Relaxed point defects in PAs3B4 (I-42m)

Each is one defect in a periodic cell, named by the atoms that it adds and removes. Nearby atoms may have rearranged, and its site needn't be the most stable one. Unless it was free, the lattice is the bulk crystal's, which may come from another functional.

One interstitial H atom (As30B40HP10, charge +1), loosely relaxed in r2SCAN:
81
Lattice="4.721 0 9.4382 -9.442 4.721 0 -4.721 -9.442 0" pbc="T T T"
As -7.082 -7.088 0.004
As -2.371 -2.358 0
B -12.909 -3.72 1.018
B -10.576 -5.867 1.141
B -5.9 -5.803 1.142
B -8.335 -3.569 1.142
B -5.869 -1.129 1.147
B -1.131 -1.136 1.141
B -8.317 1.132 1.148
B -3.596 1.134 1.147
B -3.601 -3.577 1.151
B -10.587 -1.126 1.154
H -4.584 -8.114 1.513
As -2.36 -4.702 2.35
As -2.362 0.01 2.348
As -11.787 -4.747 2.371
As -7.126 -4.686 2.37
As -9.456 -2.352 2.361
As -4.731 -2.352 2.354
As -0.006 -2.362 2.354
As -7.091 0.001 2.356
As -4.728 2.352 2.357
As -4.88 -6.89 2.529
B -8.24 -5.945 3.576
B -3.458 -5.922 3.59
B -10.676 -3.489 3.572
B -5.962 -3.479 3.57
B -1.232 -3.489 3.572
B -8.229 -1.22 3.571
B -3.499 -1.225 3.564
B -5.962 1.227 3.57
B -1.279 1.232 3.623
B -8.234 3.492 3.57
P -2.359 -7.086 4.728
As -9.456 -4.72 4.724
As -4.743 -4.706 4.727
As -0.008 -4.717 4.718
P -7.093 -2.352 4.718
P -2.364 -2.356 4.712
As -4.733 -0.006 4.709
As -0.005 0.006 4.724
P -7.093 2.361 4.717
P -2.403 2.369 4.752
B -3.506 -8.212 5.872
B -5.959 -5.945 5.877
B -1.233 -5.942 5.87
B -8.227 -3.492 5.865
B -3.497 -3.489 5.868
B -5.961 -1.222 5.869
B -1.239 -1.222 5.869
B -8.231 1.23 5.868
B -3.529 1.209 5.873
B -5.963 3.494 5.868
As -4.728 -7.083 7.08
As -0.007 -7.08 7.072
As -7.088 -4.719 7.072
As -2.367 -4.72 7.077
As -4.733 -2.359 7.071
As -0.009 -2.356 7.075
As -7.095 0.004 7.078
As -2.373 -0.002 7.076
As 2.35 0 7.078
As -4.744 2.335 7.06
B -3.582 3.537 8.244
B -1.131 -8.314 8.283
B -3.591 -5.856 8.29
B 1.11 -5.85 8.286
B -5.863 -3.588 8.285
B -1.152 -3.578 8.287
B -3.6 -1.135 8.288
B 1.124 -1.134 8.291
B -5.873 1.132 8.295
B -1.143 1.127 8.288
P -4.727 -4.721 9.433
P -0.009 -4.704 9.432
As -2.372 -2.355 9.435
As -7.081 -2.336 9.417
P -4.73 0.001 9.433
P -0.006 -0.003 9.433
As -2.363 2.346 9.43
P -4.712 4.647 9.359

One interstitial H atom (As30B40HP10, charge -1), loosely relaxed in r2SCAN:
81
Lattice="4.721 0 9.4382 -9.442 4.721 0 -4.721 -9.442 0" pbc="T T T"
P -9.432 -4.727 0
As -11.791 -2.363 0.005
As -7.078 -2.368 0
As -2.352 -2.368 0.001
P -9.429 -0.002 0.014
P -4.715 -0.01 0.002
As -7.073 2.354 0.007
B -5.86 -5.863 1.149
B -3.624 -3.619 1.117
B -1.102 -1.097 1.119
B -3.578 -8.303 1.155
B -10.574 -5.855 1.155
B -8.304 -3.593 1.155
B -10.564 -1.149 1.159
B -5.858 -1.141 1.155
B -8.291 1.126 1.165
B -3.588 1.134 1.152
As -2.394 -4.762 2.32
As -9.406 2.396 2.328
As -4.719 -7.088 2.365
As -11.791 -4.717 2.367
As -7.077 -4.731 2.362
As -9.419 -2.364 2.373
As -4.725 -2.368 2.364
As -7.076 -0.014 2.375
As -2.36 0.006 2.363
As -4.723 2.356 2.365
H -2.276 -2.46 2.497
B -1.589 -3.138 3.221
B -8.215 -5.956 3.574
B -3.484 -5.968 3.576
B -10.654 -3.496 3.576
B -5.935 -3.516 3.578
B -8.182 -1.257 3.604
B -3.549 -1.174 3.602
B -5.968 1.241 3.582
B -1.232 1.227 3.573
B -8.21 3.497 3.581
P -2.339 -7.086 4.722
As -9.431 -4.728 4.724
As -4.701 -4.732 4.719
P -7.054 -2.384 4.722
P -2.415 -2.303 4.748
As -9.414 -0.014 4.697
As -4.757 0.033 4.734
As -0.002 -0.002 4.721
P -7.089 2.361 4.73
P -2.356 2.357 4.723
B -3.487 -8.218 5.867
B -5.939 -5.952 5.87
B -1.192 -5.953 5.864
B -8.206 -3.503 5.873
B -3.495 -3.492 5.878
B -5.951 -1.23 5.885
B -1.231 -1.227 5.884
B -8.204 1.198 5.877
B -3.498 1.231 5.878
B -5.944 3.491 5.875
As -4.711 -7.087 7.078
As -7.069 -4.73 7.08
As -2.351 -4.73 7.06
As -9.435 -2.364 7.072
As -4.72 -2.364 7.086
As 0.007 -2.376 7.07
As -7.073 0 7.094
As -2.358 0.001 7.087
As 2.365 -0.005 7.082
As -4.715 2.36 7.089
B -1.124 -8.306 8.283
B -3.579 -5.858 8.287
B 1.135 -5.862 8.291
B -5.853 -3.592 8.295
B -1.148 -3.594 8.275
B -3.587 -1.137 8.3
B 1.137 -1.146 8.291
B -5.843 1.126 8.304
B -1.13 1.13 8.294
B -3.58 3.587 8.295
As -2.355 -7.09 9.436
P -9.427 -4.701 9.424
P -0.022 -4.732 9.412

One interstitial H atom (As60B80HP20, atomic moments summing to 0.5 μB), relaxed in r2SCAN:
161
Lattice="9.442 4.721 -9.4382 4.721 -9.442 -9.4382 -4.721 9.442 -9.4382" pbc="T T T"
B 8.155 5.955 -24.678
P 7.09 2.362 -23.604
P 7.034 7.086 -23.549
B 5.959 1.226 -22.46
B 8.218 3.5 -22.451
B 10.67 1.227 -22.45
B 5.914 5.949 -22.415
As 4.738 2.357 -21.255
As 7.086 0.002 -21.241
As 9.443 2.363 -21.239
As 7.077 4.723 -21.233
As 4.7 7.081 -21.217
As 7.077 9.441 -21.229
B 3.616 1.129 -20.057
B 10.585 -1.135 -20.021
B 8.308 1.136 -20.031
B 5.854 3.584 -20.026
B 3.572 5.854 -20.015
B 8.305 5.856 -20.024
B 5.85 8.306 -20.021
As 11.817 -2.369 -18.87
P 4.733 0 -18.879
P 9.439 0.002 -18.877
As 2.393 2.341 -18.92
As 7.08 2.361 -18.876
P 4.712 4.717 -18.874
P 9.438 4.723 -18.875
As 7.077 7.08 -18.874
P 4.718 9.439 -18.875
B 1.313 0.925 -17.938
B 10.582 -3.587 -17.728
B 3.622 -1.165 -17.735
B 8.309 -1.135 -17.727
B 5.856 1.136 -17.727
B 10.543 1.164 -17.73
B 3.579 3.573 -17.727
B 8.297 3.595 -17.726
B 1.128 5.856 -17.721
B 5.847 5.855 -17.726
B 3.583 8.307 -17.725
B 5.86 10.572 -17.733
B 3.608 13.025 -17.741
H 0.52 1.55 -17.263
As 11.82 -4.711 -16.525
As 4.74 -2.38 -16.522
As 9.442 -2.364 -16.519
As 2.402 -0.044 -16.536
As 7.079 -0.001 -16.519
As 11.752 0.043 -16.511
As 4.72 2.359 -16.517
As 9.423 2.376 -16.515
As 2.356 4.721 -16.515
As 7.073 4.726 -16.517
As 4.718 7.084 -16.515
As 2.361 9.443 -16.518
As 4.727 11.798 -16.524
As -0.265 2.665 -16.219
B 10.679 -5.941 -15.313
B 3.498 -3.497 -15.311
B 8.216 -3.495 -15.307
B 1.228 -1.225 -15.32
B 5.948 -1.229 -15.309
B 10.649 -1.226 -15.303
B 3.487 1.227 -15.318
B 8.208 1.227 -15.307
B 5.942 3.496 -15.307
B 3.493 5.949 -15.305
B 8.214 5.948 -15.309
B 1.229 8.218 -15.308
B 5.949 8.216 -15.307
B 3.501 10.67 -15.313
B 1.238 3.559 -15.239
As 4.722 -4.722 -14.158
As 9.441 -4.719 -14.157
P 2.361 -2.359 -14.162
P 7.077 -2.364 -14.156
As 0.002 0.007 -14.163
As 4.714 -0.002 -14.161
As 9.431 -0.006 -14.159
P 2.359 2.361 -14.153
P 7.074 2.359 -14.158
As 4.719 4.721 -14.156
As 9.44 4.723 -14.158
P 2.362 7.088 -14.152
P 7.082 7.081 -14.157
As 0.004 9.442 -14.163
As 4.725 9.444 -14.159
As -0.005 4.769 -14.106
B 3.497 -5.948 -13.009
B 8.217 -5.95 -13.012
B 5.944 -3.498 -13.006
B 3.493 -1.227 -13.009
B 8.207 -1.229 -13.004
B 1.224 1.228 -13.008
B 5.939 1.225 -13.01
B 10.668 1.207 -13.025
B -1.234 3.498 -12.992
B 3.495 3.496 -13.006
B 8.216 3.489 -13.016
B 5.95 5.945 -13.009
B 1.232 5.981 -12.976
B -1.222 8.217 -13.016
B 3.503 8.218 -13.009
As 4.723 -7.085 -11.801
As 2.362 -4.721 -11.798
As 7.078 -4.725 -11.795
As 4.717 -2.362 -11.795
As 2.358 0.001 -11.798
As 7.072 -0.002 -11.798
As 9.441 2.326 -11.83
As -0.003 2.36 -11.794
As 4.718 2.362 -11.796
As 2.362 4.726 -11.793
As 7.086 4.717 -11.799
As 0.001 7.097 -11.783
As 4.728 7.082 -11.795
As -2.354 9.434 -11.813
B 5.852 -5.865 -10.584
B 3.584 -3.588 -10.584
B 1.132 -1.131 -10.589
B 5.851 -1.137 -10.585
B 3.585 1.135 -10.587
B 8.307 1.127 -10.593
B 1.137 3.585 -10.588
B 5.858 3.586 -10.589
B 8.328 5.842 -10.593
B -1.128 5.851 -10.587
B 3.594 5.856 -10.586
B -3.577 8.247 -10.648
B 1.142 8.315 -10.585
P 9.475 4.642 -9.518
P 4.719 -4.721 -9.431
As 2.354 -2.356 -9.437
As 7.073 -2.362 -9.43
P 4.718 0 -9.438
As 2.362 2.361 -9.437
As 7.084 2.36 -9.441
P 0.005 4.716 -9.439
P 4.727 4.72 -9.438
As -2.351 7.067 -9.446
As 2.366 7.082 -9.44
B 3.532 -5.797 -8.285
B 3.585 -1.134 -8.289
B 1.134 1.135 -8.29
B 5.858 1.134 -8.292
B -1.134 3.585 -8.291
B 3.593 3.585 -8.29
B 1.148 5.844 -8.293
As 4.718 -2.358 -7.075
As 2.36 0.002 -7.079
As 0 2.36 -7.08
As 4.727 2.363 -7.082
As -2.359 4.719 -7.08
As 2.367 4.716 -7.08
B 3.488 -3.482 -5.864
B 1.222 -1.221 -5.869
B 3.499 1.228 -5.872
B 1.228 3.494 -5.872
P 2.355 -2.358 -4.72
P 2.361 2.36 -4.723
B 1.229 1.224 -3.576
